Y2S2Se (Immm)

This crystal was built from Sc2S2Se (Immm; itself a constructed crystal) by replacing Sc by Y.

How was it computed?
Our DFT code relaxed the cell in r2SCAN, with our DFT code's soft PAW datasets, plane waves to 500 eV, Gaussian smearing of 0.02 eV. That geometry also served for the hybrid HSE06 (our DFT code).

Computing times, on virtual CPUs of a shared AMD EPYC server
Method | k-points | One run
r2SCAN (our DFT code) | 7×7×7 | 43 s on 1 CPU
TASK (GPAW) | 7×7×7 | not given
SCAN (GPAW) | 7×7×7 | not given
HSEsol (our DFT code) | 4×4×4 | 50 s on 1 CPU
HSE06 (our DFT code) | 4×4×4 | 52 s on 1 CPU
One run is the wall time to compute the 5-atom cell from scratch, at fixed geometry with those k-points, plus any analysis of its bands, orbitals and charges, which differs between methods.

The formation energy's elemental references include the S8 molecule. For the thermal conductivity, force constants were fitted to randomly displaced supercells, with k-meshes of their own, for the phonons' Boltzmann equation with three-phonon, four-phonon and isotope scattering. The crystal is perfect, ordered and at its 0 K volume, and conduction and scattering by electrons are left out. With r2SCAN or PBEsol, half of about 90 measured crystals came within a fifth and nine in ten within a factor of 2, not counting the softest and most anharmonic, for which no value is given. A random alloy can conduct several times less than an ordered one, and tens of times less if its masses differ widely. A learned potential lacks long-range dipole forces, and is typically 10 to 25% from DFT.

Where are the atoms?
The crystal is orthorhombic (Immm). Its primitive cell in extended XYZ format, in Å:
5
Lattice="-4.0356 0 0 0 5.38 0 2.0178 -2.69 -6.3719" pbc="T T T"
S 0 2.69 -2.498
S -2.018 0 -3.874
Y -2.018 2.69 -4.328
Y 0 0 -2.044
Se -2.018 0 0

What does the calculation predict?
Property | r2SCAN | HSE06
Band gap (eV) | 2.26 | 2.75
Formation energy (eV/atom) | −2.370 | n/a
Volume per atom (Å³) | 27.67 | n/a
Mean lattice thermal conductivity at 300 K (W/(m K)) | 8.39 | n/a

In r2SCAN the gap is indirect; the valence edge is mainly Se p and S p; the conduction edge is mainly Y d. RPA@r2SCAN in the program VASP has no result, as it didn't converge within the allowed steps.

What is known of its stability?
At 0 K, r2SCAN finds no imaginary vibration at the zone centre.